Relaxed point defects in ZrSi3S8 (P21)

Each is one defect in a periodic cell, named by the atoms that it adds and removes. Nearby atoms may have rearranged, and its site needn't be the most stable one. Unless it was free, the lattice is the bulk crystal's, which may come from another functional.

F in place of one S atom (FS95Si36Zr12, charge +1), loosely relaxed in r2SCAN+rVV10:
144
Lattice="11.8694 -7.5256 -0.001 11.8694 7.5256 -0.001 -2.556 0 18.8925" pbc="T T T"
Zr 11.865 3.765 0.038
Zr 0.053 -0.039 0.069
Zr 8.783 -1.886 0.515
Zr 20.616 1.849 0.526
Zr 20.635 -1.89 0.599
F 13.032 -1.831 0.607
Zr 8.731 1.851 0.555
S 4.443 0.011 0.755
S 16.282 -0.022 0.765
S 15.985 -3.751 1.042
S 16.032 3.737 1.036
Si 6.314 -3.767 1.112
Si 6.279 3.757 1.136
S 13.069 -5.607 1.229
S 13.101 1.769 1.252
S 13.105 5.645 1.314
S 10.123 -3.759 1.663
S 10.013 -0.03 1.727
S 21.803 0.003 1.785
S 10.042 3.729 1.758
S 6.886 -2.006 2.103
S 18.708 -2.014 2.142
S 6.836 1.96 2.093
S 18.746 1.977 2.091
S 13.633 -3.781 4.739
S 13.637 3.738 4.735
S 10.68 -5.499 4.83
S 10.683 2.019 4.835
S 4.752 2.08 4.806
S 16.625 2.076 4.805
S 7.754 -3.754 4.942
S 7.755 3.767 4.942
S 10.832 -1.899 5.02
S 1.963 0.165 5.001
S 13.835 0.161 5.005
S 10.838 5.624 5.015
S 4.936 -1.881 5.083
S 16.807 -1.88 5.09
S 7.882 0.164 5.096
S 19.75 0.165 5.094
Si 11.669 -3.775 5.594
Si 2.76 2.058 5.584
Si 14.633 2.055 5.584
Si 11.675 3.747 5.592
Si 8.718 -5.492 5.693
Si 5.742 -3.767 5.672
Si 8.72 2.031 5.696
Si 5.744 3.758 5.676
Si 10.684 -1.724 7.148
Si 1.776 -0.003 7.125
Si 13.647 -0.004 7.129
Si 10.685 5.8 7.143
Si 4.746 -1.714 7.201
Si 16.617 -1.715 7.207
Si 7.725 -0.029 7.219
Si 19.595 -0.029 7.217
S 11.524 -3.601 7.713
S 2.577 1.89 7.699
S 14.45 1.888 7.701
S 11.527 3.924 7.71
S 8.565 -5.685 7.808
S 5.539 -3.608 7.786
S 8.565 1.84 7.811
S 5.541 3.916 7.79
S -0.205 -0.011 7.932
S 11.666 -0.011 7.935
S 2.751 -1.694 7.968
S 8.72 -1.74 7.997
S 14.622 -1.695 7.974
S 5.743 -0.022 8.022
S 17.615 -0.023 8.026
S 8.721 5.785 7.993
S 12.457 -5.499 10.903
S 15.434 -3.786 10.876
S 12.458 2.025 10.904
S 6.555 2.068 10.926
S 18.424 2.065 10.927
S 15.434 3.738 10.876
S 9.511 -3.776 10.962
S 9.511 3.752 10.962
S 12.616 -1.917 11.093
S 3.767 0.153 11.115
S 15.636 0.151 11.118
S 12.615 5.606 11.094
S 6.728 -1.876 11.196
S 18.596 -1.874 11.2
S 9.653 0.162 11.185
S 21.523 0.16 11.188
Si 13.453 -3.79 11.681
Si 4.563 2.047 11.697
Si 16.432 2.046 11.698
Si 13.453 3.735 11.683
Si 10.493 -5.488 11.753
Si 7.53 -3.768 11.77
Si 10.493 2.04 11.751
Si 7.531 3.759 11.771
Si 12.459 -1.729 13.209
Si 3.568 -0.004 13.23
Si 15.439 -0.004 13.233
Si 12.461 5.797 13.21
Si 6.547 -1.707 13.312
Si 18.418 -1.71 13.317
Si 9.505 -0.012 13.304
Si 21.376 -0.014 13.308
S 13.297 -3.598 13.805
S 4.376 1.883 13.815
S 16.246 1.883 13.816
S 13.3 3.928 13.807
S 10.342 -5.661 13.882
S 7.346 -3.6 13.894
S 10.342 1.865 13.879
S 7.347 3.922 13.896
S 1.558 0.007 13.967
S 13.428 0.004 13.972
S 4.557 -1.686 14.095
S 10.495 -1.739 14.065
S 16.427 -1.685 14.1
S 10.499 5.786 14.071
S 7.542 -0.02 14.155
S 19.414 -0.024 14.163
S 2.461 -1.792 16.834
S 14.301 -1.814 16.837
S 14.358 1.734 16.812
S 2.463 1.756 16.795
S 11.284 -3.757 17.106
S 11.18 0.003 17.131
S -0.726 -0.019 17.198
S 11.251 3.77 17.155
S 8.07 -5.667 17.57
S 8.069 -1.91 17.582
S 8.097 1.889 17.613
S 8.086 5.6 17.684
Si 3.015 -0.006 17.802
Si 14.883 -0.029 17.82
S 5.163 -0.002 17.885
S 17.028 -0.049 17.902
S 4.879 -3.776 18.158
S 4.871 3.756 18.193
Zr 0.554 1.887 18.35
Zr 12.424 1.896 18.337
Zr 0.585 -1.9 18.402
Zr 12.439 -1.882 18.369
Zr 9.231 -3.867 18.701
Zr 9.297 0.063 18.784

F in place of one S atom (FS95Si36Zr12, charge -1), loosely relaxed in r2SCAN+rVV10:
144
Lattice="11.8694 -7.5256 -0.001 11.8694 7.5256 -0.001 -2.556 0 18.8925" pbc="T T T"
Zr 0.054 -0.007 0.049
Zr 11.917 -0.002 0.057
Zr 20.654 1.855 0.499
Zr 8.784 -1.866 0.558
Zr 20.667 -1.877 0.568
Zr 8.792 1.872 0.567
S 4.47 0.005 0.771
S 16.341 0.002 0.757
S 16.049 3.741 1.035
Si 6.33 -3.779 1.109
S 16.052 -3.773 1.069
Si 6.334 3.772 1.165
S 13.119 -5.666 1.284
S 13.107 -1.871 1.297
S 13.134 1.86 1.271
S 13.119 5.657 1.288
S 10.055 -3.775 1.725
S 9.95 -0.007 1.796
S 21.819 0.011 1.78
S 10.076 3.763 1.753
S 6.873 -2.015 2.116
S 18.776 -1.994 2.15
S 18.763 1.964 2.069
S 6.913 2.022 2.173
S 13.597 -3.781 4.711
S 13.597 3.707 4.732
F 8.438 3.895 4.718
S 10.636 -5.481 4.816
S 16.634 2.132 4.773
S 10.833 -1.846 4.93
S 13.894 0.141 4.93
S 4.651 1.91 4.859
S 10.482 2.037 4.903
S 7.741 -3.718 4.952
S 1.803 0.167 5.021
S 19.713 0.184 5.027
S 7.749 0.409 4.993
S 10.903 5.641 5.003
S 17.19 -2.203 5.142
S 4.922 -1.819 5.067
Si 11.625 -3.737 5.537
Si 14.636 2.05 5.539
Si 2.684 2.038 5.575
Si 8.272 2.49 5.566
Si 11.596 3.672 5.551
Si 8.672 -5.485 5.669
Si 5.718 -3.706 5.658
Si 5.951 3.343 5.87
Si 13.712 -0.056 7.048
Si 10.665 -1.634 7.051
Si 19.559 -0.086 7.14
Si 1.699 0.013 7.14
Si 7.726 0.187 7.095
Si 10.697 5.765 7.109
Si 16.696 -1.915 7.171
Si 4.751 -1.621 7.183
S 11.422 -3.541 7.65
S 14.516 1.825 7.658
S 2.467 1.916 7.699
S 8.539 2.028 7.722
S 11.549 3.918 7.696
S 8.508 -5.74 7.78
S 5.528 -3.53 7.772
S 14.644 -1.798 7.828
S 8.697 -1.557 7.867
S 11.735 0.005 7.871
S 8.683 5.703 7.863
S 2.756 -1.646 7.964
S 17.596 -0.142 7.97
S -0.265 -0.045 7.981
S 5.76 0.056 8.009
S 5.475 3.758 7.957
S 12.446 -5.492 10.884
S 9.493 -3.775 10.925
S 15.428 -3.793 10.881
S 12.449 2.03 10.887
S 18.407 2.072 10.895
S 15.419 3.735 10.854
S 6.558 2.045 10.959
S 9.501 3.753 10.953
S 12.617 -1.92 11.081
S 15.63 0.146 11.1
S 3.763 0.153 11.121
S 12.609 5.611 11.085
S 6.717 -1.868 11.177
S 18.587 -1.884 11.186
S 9.65 0.162 11.169
S 21.513 0.161 11.166
Si 10.479 -5.482 11.724
Si 7.515 -3.764 11.741
Si 13.447 -3.792 11.678
Si 4.56 2.045 11.707
Si 10.485 2.042 11.735
Si 16.418 2.045 11.675
Si 13.442 3.737 11.671
Si 7.525 3.754 11.769
Si 12.46 -1.729 13.197
Si 3.563 -0.003 13.235
Si 15.432 -0.004 13.217
Si 12.458 5.799 13.201
Si 6.544 -1.707 13.296
Si 18.414 -1.705 13.301
Si 9.506 -0.013 13.289
Si 21.371 -0.008 13.286
S 13.289 -3.599 13.8
S 4.363 1.884 13.825
S 16.235 1.887 13.793
S 13.293 3.928 13.795
S 10.333 -5.651 13.852
S 7.341 -3.605 13.866
S 10.337 1.865 13.864
S 7.347 3.934 13.894
S 1.552 0.004 13.967
S 13.424 0.004 13.957
S 4.56 -1.686 14.091
S 10.496 -1.737 14.051
S 16.426 -1.679 14.089
S 7.545 -0.029 14.147
S 19.408 -0.014 14.137
S 10.493 5.797 14.056
S 2.475 -1.787 16.846
S 14.332 -1.81 16.847
S 14.351 1.736 16.796
S 2.473 1.756 16.815
S 11.283 3.767 17.148
S 11.292 -3.762 17.154
S -0.698 -0.002 17.199
S 11.16 -0.014 17.196
S 8.118 -5.631 17.621
S 8.099 -1.903 17.645
S 8.1 1.894 17.648
S 8.106 5.622 17.643
Si 3.032 -0.006 17.815
Si 14.905 -0.026 17.802
S 5.179 0.007 17.906
S 17.054 -0.033 17.873
S 4.9 -3.758 18.159
S 4.892 3.756 18.203
Zr 0.576 -1.899 18.416
Zr 12.44 -1.901 18.431
Zr 0.573 1.891 18.403
Zr 12.441 1.883 18.369
Zr 9.296 -3.767 18.877
Zr 9.291 3.756 18.885

F in place of one S atom (FS95Si36Zr12, atomic moments summing to 0.5 μB), loosely relaxed in r2SCAN+rVV10:
144
Lattice="11.8694 -7.5256 -0.001 11.8694 7.5256 -0.001 -2.556 0 18.8925" pbc="T T T"
Zr 11.958 0.004 0.049
Zr 0.075 -0.005 0.058
Zr 8.798 -1.871 0.546
Zr 8.799 1.864 0.538
Zr 20.674 1.866 0.519
Zr 20.674 -1.87 0.589
S 4.49 0.009 0.771
S 16.36 0.001 0.773
S 16.064 3.746 1.05
Si 6.344 -3.773 1.126
S 16.072 -3.768 1.072
Si 6.352 3.756 1.185
S 13.142 -5.663 1.286
S 13.124 -1.868 1.299
S 13.149 1.866 1.286
S 13.137 5.659 1.299
S 10.079 -3.761 1.734
S 10.094 3.748 1.741
S 9.97 -0.004 1.774
S 21.836 0.016 1.793
S 6.897 -2.007 2.123
S 18.778 1.974 2.092
S 18.809 -2.038 2.217
S 6.934 1.989 2.161
S 4.555 2.038 4.65
S 13.521 -3.781 4.669
S 10.624 -5.5 4.838
S 10.92 1.909 4.802
S 13.741 3.785 4.766
S 1.796 0.105 4.941
S 16.685 2.095 4.876
S 7.765 -3.728 4.981
S 10.786 -1.856 4.994
S 16.705 -1.855 5.044
S 7.916 0.243 5.006
S 13.896 0.187 5.013
F 8.34 3.353 4.994
S 10.809 5.531 4.95
S 4.959 -1.828 5.06
S 19.703 0.163 5.057
Si 2.602 2.016 5.468
Si 11.588 -3.75 5.564
Si 8.959 1.992 5.59
Si 14.687 2.076 5.618
Si 5.545 3.711 5.559
Si 11.76 3.719 5.554
Si 8.67 -5.507 5.698
Si 5.757 -3.705 5.697
Si 10.643 -1.678 7.119
Si 1.679 -0.016 7.067
Si 13.639 0.013 7.127
Si 7.717 0.081 7.134
Si 10.635 5.735 7.073
Si 16.551 -1.753 7.161
Si 4.741 -1.617 7.168
Si 19.54 -0.085 7.169
S 2.451 1.894 7.594
S 11.442 -3.569 7.686
S 8.63 1.932 7.687
S 14.451 1.894 7.73
S 5.411 3.85 7.701
S 11.54 3.9 7.67
S 8.504 -5.752 7.81
S 5.54 -3.491 7.808
S 2.749 -1.637 7.944
S -0.292 -0.072 7.897
S 11.652 0.014 7.921
S 5.729 0.121 7.926
S 8.646 5.679 7.865
S 14.569 -1.701 7.963
S 8.673 -1.632 7.96
S 17.579 -0.094 8.015
S 15.409 -3.787 10.849
S 12.432 -5.487 10.873
S 9.482 -3.769 10.929
S 12.443 2.038 10.898
S 6.539 2.082 10.902
S 18.396 2.077 10.906
S 15.413 3.749 10.871
S 9.495 3.755 10.945
S 12.595 -1.909 11.083
S 3.752 0.16 11.102
S 15.614 0.159 11.108
S 12.599 5.618 11.087
S 6.706 -1.86 11.174
S 18.58 -1.865 11.18
S 9.642 0.169 11.177
S 21.5 0.165 11.165
Si 10.467 -5.479 11.724
Si 7.505 -3.755 11.746
Si 13.431 -3.783 11.666
Si 10.477 2.046 11.746
Si 4.546 2.054 11.678
Si 16.408 2.053 11.69
Si 13.435 3.749 11.682
Si 7.514 3.77 11.755
Si 12.445 -1.724 13.203
Si 3.553 0.008 13.22
Si 15.419 0.001 13.227
Si 12.447 5.813 13.205
Si 6.53 -1.694 13.295
Si 18.403 -1.698 13.3
Si 9.493 -0.007 13.299
Si 21.358 -0.003 13.289
S 13.284 -3.598 13.788
S 4.362 1.898 13.795
S 16.225 1.891 13.806
S 13.282 3.942 13.803
S 10.323 -5.646 13.85
S 7.328 -3.59 13.868
S 10.326 1.874 13.871
S 7.335 3.933 13.877
S 1.545 0.022 13.959
S 13.411 0.007 13.966
S 4.543 -1.674 14.081
S 10.482 -1.732 14.06
S 16.414 -1.682 14.082
S 7.527 -0.012 14.142
S 19.396 -0.011 14.142
S 10.483 5.804 14.059
S 2.486 -1.788 16.846
S 14.352 -1.801 16.85
S 14.37 1.741 16.81
S 2.494 1.758 16.811
S 11.31 -3.757 17.16
S -0.683 0.002 17.205
S 11.19 -0.008 17.19
S 11.313 3.767 17.151
S 8.131 -5.635 17.636
S 8.123 1.898 17.648
S 8.122 -1.893 17.652
S 8.109 5.625 17.664
Si 3.048 -0.006 17.812
Si 14.92 -0.022 17.816
S 5.197 -0.002 17.887
S 17.067 -0.028 17.902
S 4.908 -3.762 18.171
S 4.899 3.774 18.218
Zr 0.593 -1.892 18.423
Zr 12.462 -1.894 18.432
Zr 0.597 1.894 18.399
Zr 12.461 1.882 18.383
Zr 9.317 -3.766 18.878
Zr 9.324 3.764 18.878

F in place of one S atom (FS95Si36Zr12, charge +1), loosely relaxed in HSE06:
144
Lattice="11.8694 -7.5256 -0.001 11.8694 7.5256 -0.001 -2.556 0 18.8925" pbc="T T T"
Zr 11.864 3.766 0.033
Zr 0.056 -0.041 0.071
Zr 8.781 -1.894 0.495
Zr 20.607 1.847 0.505
Zr 8.722 1.857 0.537
Zr 20.634 -1.893 0.578
F 13.031 -1.83 0.595
S 4.434 0.009 0.774
S 16.278 -0.019 0.783
S 16.001 -3.758 1.031
S 16.043 3.736 1.03
Si 6.322 -3.768 1.078
Si 6.292 3.757 1.102
S 13.063 -5.604 1.214
S 13.094 1.779 1.24
S 13.104 5.641 1.303
S 10.103 -3.775 1.636
S 9.999 -0.024 1.692
S 10.032 3.726 1.732
S 21.799 0.005 1.755
S 6.893 -2.016 2.069
S 18.717 -2.023 2.111
S 6.835 1.967 2.062
S 18.75 1.986 2.06
S 13.614 -3.793 4.722
S 13.618 3.725 4.722
S 10.659 -5.486 4.823
S 10.662 2.032 4.832
S 4.735 2.092 4.788
S 16.608 2.087 4.787
S 7.733 -3.764 4.931
S 7.734 3.757 4.932
S 10.836 -1.902 5.015
S 1.968 0.167 4.991
S 13.84 0.162 4.995
S 10.841 5.619 5.013
S 4.937 -1.885 5.073
S 16.808 -1.883 5.081
S 7.882 0.17 5.094
S 19.75 0.172 5.091
Si 11.661 -3.778 5.583
Si 2.75 2.061 5.565
Si 14.624 2.056 5.566
Si 11.665 3.744 5.585
Si 8.705 -5.486 5.686
Si 5.728 -3.77 5.657
Si 8.707 2.036 5.69
Si 5.729 3.755 5.662
Si 10.696 -1.719 7.133
Si 1.787 -0.004 7.106
Si 13.659 -0.007 7.11
Si 10.698 5.805 7.13
Si 4.756 -1.71 7.181
Si 16.627 -1.711 7.189
Si 7.736 -0.035 7.206
Si 19.606 -0.033 7.204
S 11.528 -3.593 7.691
S 2.576 1.888 7.67
S 14.448 1.885 7.672
S 11.53 3.932 7.693
S 8.562 -5.69 7.79
S 5.529 -3.604 7.76
S 8.561 1.834 7.793
S 5.533 3.919 7.765
S -0.185 -0.018 7.913
S 11.686 -0.019 7.917
S 2.77 -1.678 7.951
S 8.74 -1.73 7.982
S 14.642 -1.68 7.958
S 5.762 -0.038 8.01
S 17.635 -0.039 8.014
S 8.741 5.796 7.978
S 12.437 -5.489 10.92
S 15.414 -3.8 10.89
S 12.438 2.036 10.921
S 6.535 2.083 10.944
S 18.404 2.08 10.945
S 15.414 3.724 10.891
S 9.491 -3.785 10.983
S 9.49 3.745 10.983
S 12.619 -1.923 11.113
S 3.775 0.157 11.142
S 15.644 0.155 11.145
S 12.618 5.601 11.115
S 6.728 -1.879 11.225
S 18.596 -1.877 11.23
S 9.65 0.171 11.203
S 21.52 0.167 11.208
Si 13.442 -3.794 11.697
Si 4.551 2.051 11.717
Si 16.42 2.051 11.718
Si 13.442 3.731 11.7
Si 10.48 -5.483 11.769
Si 7.518 -3.77 11.79
Si 10.48 2.045 11.766
Si 7.518 3.757 11.792
Si 12.472 -1.723 13.217
Si 3.58 -0.007 13.245
Si 15.451 -0.008 13.248
Si 12.473 5.802 13.22
Si 6.555 -1.705 13.33
Si 18.426 -1.707 13.336
Si 9.512 -0.015 13.311
Si 21.384 -0.018 13.316
S 13.296 -3.591 13.809
S 4.373 1.879 13.825
S 16.243 1.879 13.827
S 13.298 3.935 13.812
S 10.338 -5.667 13.886
S 7.339 -3.598 13.904
S 10.337 1.859 13.883
S 7.34 3.924 13.907
S 1.577 -0.003 13.98
S 13.447 -0.006 13.983
S 4.572 -1.674 14.114
S 10.514 -1.726 14.069
S 16.442 -1.674 14.119
S 10.518 5.8 14.078
S 7.559 -0.032 14.169
S 19.431 -0.036 14.177
S 2.46 1.748 16.826
S 14.354 1.724 16.843
S 2.464 -1.784 16.867
S 14.302 -1.807 16.867
S 11.297 -3.757 17.14
S -0.712 -0.026 17.223
S 11.198 0.003 17.156
S 11.257 3.769 17.184
S 8.067 -5.681 17.572
S 8.075 -1.903 17.589
S 8.093 1.89 17.621
S 8.093 5.604 17.691
Si 3.011 -0.005 17.834
S 17.022 -0.053 17.905
S 5.157 -0.003 17.892
Si 14.879 -0.03 17.851
S 4.891 -3.779 18.137
S 4.885 3.76 18.171
Zr 0.593 -1.901 18.42
Zr 12.45 -1.878 18.389
Zr 0.56 1.878 18.37
Zr 12.431 1.894 18.359
Zr 9.222 -3.873 18.695
Zr 9.297 0.069 18.785

F in place of one S atom (FS95Si36Zr12, atomic moments summing to 0.6 μB), loosely relaxed in HSE06:
144
Lattice="11.8694 -7.5256 -0.001 11.8694 7.5256 -0.001 -2.556 0 18.8925" pbc="T T T"
Zr 0.057 -0.034 0.06
Zr 8.789 -1.89 0.529
Zr 20.619 1.848 0.494
Zr 8.825 1.858 0.484
Zr 8.773 5.6 0.547
F 13.044 -1.973 0.608
S 4.445 0.007 0.777
S 16.267 -0.025 0.782
S 16.009 -3.755 1.03
S 16.031 3.719 1.016
Si 6.309 -3.787 1.073
Si 6.317 3.729 1.1
S 13.068 -5.607 1.226
S 13.062 1.809 1.219
S 13.11 5.659 1.291
S 10.109 -3.791 1.651
S 9.983 -0.057 1.72
S 21.801 0.006 1.735
S 10.067 3.751 1.736
S 6.888 1.944 2.017
S 18.749 1.967 2.049
S 6.871 -2.036 2.071
S 18.74 -2.029 2.096
S 13.613 -3.79 4.724
S 13.615 3.727 4.728
S 10.66 -5.489 4.831
S 10.664 2.026 4.842
S 4.736 2.094 4.772
S 16.606 2.087 4.784
S 7.734 -3.763 4.932
S 7.739 3.759 4.93
S 10.835 -1.904 5.023
S 1.969 0.171 4.989
S 13.839 0.164 4.998
S 10.839 5.617 5.018
S 4.939 -1.883 5.075
S 16.813 -1.881 5.077
S 7.877 0.17 5.099
S 19.75 0.174 5.097
Si 11.66 -3.781 5.586
Si 2.757 2.065 5.558
Si 14.624 2.06 5.566
Si 11.662 3.74 5.588
Si 5.734 3.753 5.649
Si 8.704 -5.484 5.688
Si 5.729 -3.772 5.653
Si 8.704 2.037 5.688
Si 10.699 -1.721 7.137
Si 1.79 0 7.101
Si 13.661 -0.007 7.11
Si 10.702 5.805 7.132
Si 4.757 -1.712 7.18
Si 16.63 -1.716 7.182
Si 7.738 -0.033 7.207
Si 19.609 -0.032 7.206
S 11.531 -3.594 7.697
S 2.581 1.89 7.666
S 14.451 1.883 7.673
S 11.533 3.935 7.699
S 8.56 -5.688 7.795
S 5.526 -3.608 7.759
S 8.558 1.835 7.796
S 5.53 3.913 7.756
S -0.181 -0.017 7.915
S 11.691 -0.024 7.925
S 2.772 -1.673 7.952
S 8.744 -1.727 7.99
S 14.646 -1.68 7.957
S 5.765 -0.045 8.017
S 17.637 -0.046 8.018
S 8.747 5.801 7.987
S 12.432 -5.486 10.918
S 15.41 -3.805 10.888
S 12.433 2.043 10.92
S 6.531 2.088 10.946
S 18.399 2.084 10.948
S 15.411 3.721 10.891
S 9.486 -3.786 10.981
S 9.486 3.746 10.984
S 12.619 -1.922 11.111
S 3.774 0.156 11.148
S 15.643 0.155 11.15
S 12.619 5.605 11.117
S 6.726 -1.878 11.227
S 18.591 -1.875 11.232
S 9.649 0.174 11.202
S 21.517 0.168 11.207
Si 13.438 -3.792 11.698
Si 16.416 2.05 11.725
Si 4.548 2.05 11.723
Si 13.439 3.735 11.702
Si 10.476 -5.484 11.77
Si 7.515 -3.767 11.794
Si 10.476 2.046 11.769
Si 7.514 3.761 11.796
Si 12.47 -1.72 13.218
Si 12.473 5.807 13.224
Si 6.553 -1.701 13.335
Si 18.421 -1.702 13.34
Si 3.577 -0.007 13.254
Si 9.512 -0.017 13.312
Si 15.445 -0.008 13.256
Si 21.383 -0.019 13.318
S 13.294 -3.589 13.807
S 4.367 1.883 13.829
S 16.234 1.882 13.831
S 13.298 3.938 13.812
S 10.338 -5.668 13.884
S 7.339 -3.594 13.906
S 10.338 1.858 13.882
S 7.339 3.93 13.908
S 1.574 0.001 13.984
S 13.441 -0.003 13.983
S 4.572 -1.673 14.119
S 10.511 -1.729 14.064
S 16.439 -1.672 14.125
S 10.516 5.799 14.076
S 7.558 -0.027 14.166
S 19.429 -0.031 14.175
S 2.472 1.747 16.844
S 14.334 1.717 16.85
S 2.467 -1.782 16.877
S 14.288 -1.822 16.88
S 11.305 -3.782 17.125
S -0.703 -0.013 17.222
S 11.174 -0.025 17.184
S 11.275 3.78 17.17
S 8.084 -5.66 17.584
S 8.062 -1.911 17.591
S 8.125 1.968 17.55
S 8.103 5.652 17.654
Si 3.033 -0.007 17.847
Si 14.865 -0.039 17.848
S 17.01 -0.054 17.909
S 5.177 -0.031 17.888
S 4.887 -3.785 18.145
S 4.89 3.764 18.164
Zr 0.583 -1.898 18.424
Zr 12.414 -1.882 18.402
Zr 0.565 1.883 18.39
Zr 12.383 1.863 18.351
Zr 9.244 -3.835 18.726
Zr 9.191 0.122 18.777
Zr 9.281 3.791 18.886
